Relaxed structures from a DFT study of CpH adsorbed on Hf/N-terminated HfN(100)

They can include metastable forms and reference structures, such as a clean host or a free molecule. Learned potentials proposed many of the starting structures, and made any amorphous part.

A slab (C5H6Hf40N40), relaxed in rev-vdW-DF2 with the first 40 atoms held:
91
Lattice="10.1277 0 0 0 10.1277 0 0 0 25" pbc="T T F"
N 0.01 0 6
Hf 5.074 0 6
N 3.048 1.013 6
Hf 8.112 1.013 6
Hf 1.023 2.026 6
N 6.087 2.026 6
Hf 4.061 3.038 6
N 9.125 3.038 6
N 2.035 4.051 6
Hf 7.099 4.051 6
Hf 0.01 5.064 6
N 5.074 5.064 6
Hf 3.048 6.077 6
N 8.112 6.077 6
N 1.023 7.089 6
Hf 6.087 7.089 6
N 4.061 8.102 6
Hf 9.125 8.102 6
Hf 2.035 9.115 6
N 7.099 9.115 6
Hf 0.01 0 8.265
N 5.074 0 8.265
Hf 3.048 1.013 8.265
N 8.112 1.013 8.265
N 1.023 2.026 8.265
Hf 6.087 2.026 8.265
N 4.061 3.038 8.265
Hf 9.125 3.038 8.265
Hf 2.035 4.051 8.265
N 7.099 4.051 8.265
N 0.01 5.064 8.265
Hf 5.074 5.064 8.265
N 3.048 6.077 8.265
Hf 8.112 6.077 8.265
Hf 1.023 7.089 8.265
N 6.087 7.089 8.265
Hf 4.061 8.102 8.265
N 9.125 8.102 8.265
N 2.035 9.115 8.265
Hf 7.099 9.115 8.265
Hf 5.084 0.018 10.53
Hf 8.116 1.021 10.497
Hf 1.004 2.012 10.533
Hf 4.08 3.027 10.533
Hf 7.098 4.019 10.529
Hf 0.009 5.057 10.53
Hf 3.045 6.077 10.533
Hf 6.082 7.09 10.526
Hf 9.139 8.129 10.527
Hf 2.019 9.126 10.536
N 7.104 9.118 10.548
N 0.005 0.005 10.584
N 3.046 1.015 10.573
N 6.093 2.019 10.583
N 9.124 3.037 10.565
N 2.038 4.04 10.565
N 5.079 5.057 10.559
N 8.111 6.076 10.566
N 1.018 7.093 10.559
N 4.058 8.112 10.562
N 8.11 1.007 12.642
Hf 3.052 1.012 12.722
Hf 2.033 4.06 12.709
Hf 5.07 5.065 12.713
Hf 8.112 6.08 12.705
Hf 1.025 7.091 12.716
Hf 4.066 8.095 12.708
Hf 7.089 9.098 12.71
N 5.07 -0.001 12.838
N 1.048 2.023 12.81
Hf 9.132 3.049 12.792
N 7.088 4.064 12.804
N 9.123 8.104 12.832
N 4.075 3.031 12.855
N 0.009 5.066 12.865
N 3.047 6.078 12.86
N 6.086 7.084 12.854
N 2.022 9.122 12.857
Hf 10.089 0.023 12.952
Hf 6.137 2.001 12.95
H 7.301 9.528 14.877
C 9.276 0.503 15.153
C 7.012 1.646 15.151
C 9.373 1.984 15.294
C 8.147 2.604 15.292
C 7.746 0.286 15.422
H 0.191 2.506 15.47
H 8.005 3.675 15.468
H 6.23 1.843 15.908
H 9.898 10.117 15.909
H 7.586 10.1 16.473

A slab (C5H6Hf40N40), relaxed in rev-vdW-DF2 with the first 40 atoms held:
91
Lattice="10.1277 0 0 0 10.1277 0 0 0 25" pbc="T T F"
N 0.01 0 6
Hf 5.074 0 6
N 3.048 1.013 6
Hf 8.112 1.013 6
Hf 1.023 2.026 6
N 6.087 2.026 6
Hf 4.061 3.038 6
N 9.125 3.038 6
N 2.035 4.051 6
Hf 7.099 4.051 6
Hf 0.01 5.064 6
N 5.074 5.064 6
Hf 3.048 6.077 6
N 8.112 6.077 6
N 1.023 7.089 6
Hf 6.087 7.089 6
N 4.061 8.102 6
Hf 9.125 8.102 6
Hf 2.035 9.115 6
N 7.099 9.115 6
Hf 0.01 0 8.265
N 5.074 0 8.265
Hf 3.048 1.013 8.265
N 8.112 1.013 8.265
N 1.023 2.026 8.265
Hf 6.087 2.026 8.265
N 4.061 3.038 8.265
Hf 9.125 3.038 8.265
Hf 2.035 4.051 8.265
N 7.099 4.051 8.265
N 0.01 5.064 8.265
Hf 5.074 5.064 8.265
N 3.048 6.077 8.265
Hf 8.112 6.077 8.265
Hf 1.023 7.089 8.265
N 6.087 7.089 8.265
Hf 4.061 8.102 8.265
N 9.125 8.102 8.265
N 2.035 9.115 8.265
Hf 7.099 9.115 8.265
Hf 8.112 1.006 10.532
Hf 1.022 2.023 10.531
Hf 4.063 3.04 10.534
Hf 7.108 4.064 10.53
Hf 0.003 5.088 10.529
Hf 3.033 6.083 10.529
Hf 6.106 7.079 10.526
Hf 9.135 8.072 10.499
Hf 2.022 9.1 10.526
Hf 5.076 10.126 10.529
N 3.045 1.006 10.559
N 6.091 2.026 10.559
N 9.127 3.043 10.567
N 2.028 4.056 10.563
N 5.073 5.067 10.564
N 8.116 6.075 10.581
N 1.021 7.088 10.581
N 4.066 8.101 10.568
N 7.106 9.107 10.575
N 0.007 10.119 10.574
N 9.132 8.086 12.638
Hf 3.045 1.014 12.711
Hf 6.084 2.015 12.713
Hf 9.126 3.026 12.715
Hf 2.04 4.045 12.712
Hf 5.072 5.054 12.712
Hf 4.071 8.106 12.713
Hf 7.124 9.117 12.748
Hf 10.12 10.114 12.747
N 0.012 5.052 12.802
N 6.079 7.088 12.822
N 2.045 9.117 12.823
N 8.112 1.01 12.851
N 1.023 2.023 12.858
N 4.064 3.037 12.861
N 7.102 4.054 12.853
N 3.046 6.078 12.852
Hf 8.105 6.094 12.908
Hf 1.021 7.109 12.907
N 5.075 10.121 12.857
C 8.324 6.718 15.218
C 0.469 7.48 15.218
H 10.057 5.318 15.398
C 8.367 8.19 15.357
C 9.676 8.629 15.356
H 7.487 8.833 15.517
H 9.991 9.672 15.516
H 7.476 6.241 15.742
C 9.725 6.311 15.741
H 1.433 7.611 15.74
H 9.731 6.296 16.855

A slab (C5H6Hf40N40), relaxed in rev-vdW-DF2 with the first 40 atoms held:
91
Lattice="10.1277 0 0 0 10.1277 0 0 0 25" pbc="T T F"
N 0.01 0 6
Hf 5.074 0 6
N 3.048 1.013 6
Hf 8.112 1.013 6
Hf 1.023 2.026 6
N 6.087 2.026 6
Hf 4.061 3.038 6
N 9.125 3.038 6
N 2.035 4.051 6
Hf 7.099 4.051 6
Hf 0.01 5.064 6
N 5.074 5.064 6
Hf 3.048 6.077 6
N 8.112 6.077 6
N 1.023 7.089 6
Hf 6.087 7.089 6
N 4.061 8.102 6
Hf 9.125 8.102 6
Hf 2.035 9.115 6
N 7.099 9.115 6
Hf 0.01 0 8.265
N 5.074 0 8.265
Hf 3.048 1.013 8.265
N 8.112 1.013 8.265
N 1.023 2.026 8.265
Hf 6.087 2.026 8.265
N 4.061 3.038 8.265
Hf 9.125 3.038 8.265
Hf 2.035 4.051 8.265
N 7.099 4.051 8.265
N 0.01 5.064 8.265
Hf 5.074 5.064 8.265
N 3.048 6.077 8.265
Hf 8.112 6.077 8.265
Hf 1.023 7.089 8.265
N 6.087 7.089 8.265
Hf 4.061 8.102 8.265
N 9.125 8.102 8.265
N 2.035 9.115 8.265
Hf 7.099 9.115 8.265
Hf 5.074 0.006 10.532
Hf 8.11 1.014 10.529
Hf 1.036 2.04 10.526
Hf 4.051 3.068 10.499
Hf 7.08 4.062 10.526
Hf 0.026 5.057 10.529
Hf 3.055 6.052 10.529
Hf 6.078 7.076 10.53
Hf 9.123 8.1 10.534
Hf 2.036 9.117 10.531
N 0.014 0.007 10.559
N 3.052 1.021 10.574
N 6.08 2.033 10.575
N 9.12 3.039 10.569
N 2.037 4.052 10.581
N 5.07 5.065 10.581
N 8.113 6.073 10.564
N 1.03 7.085 10.563
N 4.06 8.097 10.567
N 7.095 9.114 10.559
N 4.054 3.053 12.638
Hf 3.066 1.026 12.747
Hf 6.063 2.023 12.748
Hf 9.115 3.034 12.713
Hf 8.114 6.086 12.712
Hf 1.018 7.096 12.712
Hf 4.06 8.114 12.715
Hf 7.103 9.125 12.713
Hf 0.014 10.126 12.711
N 1.014 2.022 12.823
N 7.108 4.052 12.821
N 3.047 6.088 12.803
N 5.074 0.002 12.851
N 8.111 1.018 12.857
Hf 2.038 4.03 12.908
Hf 5.081 5.046 12.909
N 0.013 5.062 12.852
N 6.084 7.086 12.853
N 9.122 8.103 12.861
N 2.036 9.117 12.858
C 2.59 3.656 15.218
C 4.864 4.417 15.219
C 3.511 2.506 15.356
C 4.82 2.945 15.357
H 3.131 5.818 15.402
H 3.196 1.464 15.517
H 5.699 2.302 15.518
H 1.627 3.524 15.743
C 3.463 4.824 15.742
H 5.711 4.892 15.744
H 3.458 4.836 16.857

A slab (C5H6Hf40N40), relaxed in rev-vdW-DF2 with the first 40 atoms held:
91
Lattice="10.1277 0 0 0 10.1277 0 0 0 25" pbc="T T F"
N 0.01 0 6
Hf 5.074 0 6
N 3.048 1.013 6
Hf 8.112 1.013 6
Hf 1.023 2.026 6
N 6.087 2.026 6
Hf 4.061 3.038 6
N 9.125 3.038 6
N 2.035 4.051 6
Hf 7.099 4.051 6
Hf 0.01 5.064 6
N 5.074 5.064 6
Hf 3.048 6.077 6
N 8.112 6.077 6
N 1.023 7.089 6
Hf 6.087 7.089 6
N 4.061 8.102 6
Hf 9.125 8.102 6
Hf 2.035 9.115 6
N 7.099 9.115 6
Hf 0.01 0 8.265
N 5.074 0 8.265
Hf 3.048 1.013 8.265
N 8.112 1.013 8.265
N 1.023 2.026 8.265
Hf 6.087 2.026 8.265
N 4.061 3.038 8.265
Hf 9.125 3.038 8.265
Hf 2.035 4.051 8.265
N 7.099 4.051 8.265
N 0.01 5.064 8.265
Hf 5.074 5.064 8.265
N 3.048 6.077 8.265
Hf 8.112 6.077 8.265
Hf 1.023 7.089 8.265
N 6.087 7.089 8.265
Hf 4.061 8.102 8.265
N 9.125 8.102 8.265
N 2.035 9.115 8.265
Hf 7.099 9.115 8.265
Hf 5.051 0.016 10.487
Hf 8.104 1.022 10.523
Hf 1.051 2.008 10.53
Hf 4.046 3.009 10.514
Hf 7.087 4.056 10.539
Hf 10.122 5.057 10.536
Hf 3.047 6.085 10.526
N 8.104 6.078 10.537
Hf 6.085 7.097 10.531
Hf 9.132 8.093 10.527
Hf 2.056 9.143 10.514
N 3.051 1.012 10.62
N 6.082 2.028 10.601
N 9.125 3.03 10.577
N 2.035 4.052 10.579
N 5.062 5.059 10.572
N 1.032 7.095 10.564
N 4.061 8.107 10.599
N 7.096 9.123 10.557
N 0.009 10.126 10.578
N 5.152 10.09 12.633
Hf 0.041 0.01 12.721
N 4.043 3.095 12.734
Hf 9.09 3.053 12.722
Hf 2.027 4.017 12.723
Hf 5.077 5.098 12.714
Hf 8.109 6.08 12.7
Hf 1 7.067 12.706
N 1.987 9.097 12.735
Hf 7.116 9.103 12.698
N 8.108 1.013 12.842
N 1.01 2.029 12.796
Hf 6.025 2.012 12.808
N 3.04 6.09 12.844
Hf 4.042 8.164 12.805
N 7.074 4.045 12.872
N 0.009 5.052 12.865
N 6.074 7.104 12.864
N 9.131 8.108 12.855
Hf 3.178 0.952 13.177
H 5.87 9.729 15.009
C 4.707 1.489 15.099
C 3.662 9.55 15.111
C 3.289 1.698 15.448
H 5.395 2.294 15.416
H 3.423 8.519 15.428
C 4.996 0.047 15.534
C 2.655 0.442 15.457
H 2.833 2.644 15.739
H 1.625 0.251 15.754
H 5.205 10.076 16.623

A slab (C5H6Hf40N40), relaxed in rev-vdW-DF2 with the first 40 atoms held:
91
Lattice="10.1277 0 0 0 10.1277 0 0 0 25" pbc="T T F"
N 0.01 0 6
Hf 5.074 0 6
N 3.048 1.013 6
Hf 8.112 1.013 6
Hf 1.023 2.026 6
N 6.087 2.026 6
Hf 4.061 3.038 6
N 9.125 3.038 6
N 2.035 4.051 6
Hf 7.099 4.051 6
Hf 0.01 5.064 6
N 5.074 5.064 6
Hf 3.048 6.077 6
N 8.112 6.077 6
N 1.023 7.089 6
Hf 6.087 7.089 6
N 4.061 8.102 6
Hf 9.125 8.102 6
Hf 2.035 9.115 6
N 7.099 9.115 6
Hf 0.01 0 8.265
N 5.074 0 8.265
Hf 3.048 1.013 8.265
N 8.112 1.013 8.265
N 1.023 2.026 8.265
Hf 6.087 2.026 8.265
N 4.061 3.038 8.265
Hf 9.125 3.038 8.265
Hf 2.035 4.051 8.265
N 7.099 4.051 8.265
N 0.01 5.064 8.265
Hf 5.074 5.064 8.265
N 3.048 6.077 8.265
Hf 8.112 6.077 8.265
Hf 1.023 7.089 8.265
N 6.087 7.089 8.265
Hf 4.061 8.102 8.265
N 9.125 8.102 8.265
N 2.035 9.115 8.265
Hf 7.099 9.115 8.265
Hf 8.123 1.032 10.533
Hf 1.005 2.036 10.53
Hf 4.061 3.034 10.526
Hf 7.131 4.049 10.529
N 2.032 4.056 10.548
Hf 0.002 5.068 10.497
Hf 3.022 6.09 10.526
Hf 6.093 7.088 10.53
Hf 9.139 8.084 10.533
Hf 2.025 9.098 10.535
Hf 5.073 10.124 10.533
N 3.038 1.009 10.562
N 6.093 2.031 10.559
N 9.131 3.044 10.584
N 5.075 5.062 10.566
N 8.113 6.075 10.564
N 1.018 7.084 10.584
N 4.057 8.098 10.559
N 7.111 9.117 10.565
N 0.008 10.126 10.573
N 0.016 5.061 12.642
Hf 0.011 0.003 12.722
Hf 3.056 1.018 12.709
Hf 6.085 2.022 12.713
Hf 2.053 4.04 12.71
Hf 5.07 5.063 12.705
Hf 4.06 8.105 12.716
Hf 7.09 9.112 12.708
N 1.024 2.021 12.838
N 7.087 4.04 12.804
N 3.046 6.075 12.832
Hf 8.101 6.083 12.792
N 9.127 8.127 12.81
N 5.072 -0.001 12.86
N 8.12 1.026 12.855
N 4.067 3.037 12.855
Hf 9.151 3.087 12.95
N 6.084 7.088 12.865
N 2.028 9.101 12.856
Hf 1 7.04 12.952
H 1.625 4.255 14.88
C 9.509 3.96 15.152
C 0.514 6.229 15.152
C 8.546 5.089 15.293
C 9.159 6.319 15.291
C 0.738 4.7 15.424
H 7.476 4.943 15.468
H 8.633 7.262 15.467
H 9.317 3.176 15.908
H 1.022 6.853 15.91
H 1.053 4.542 16.475
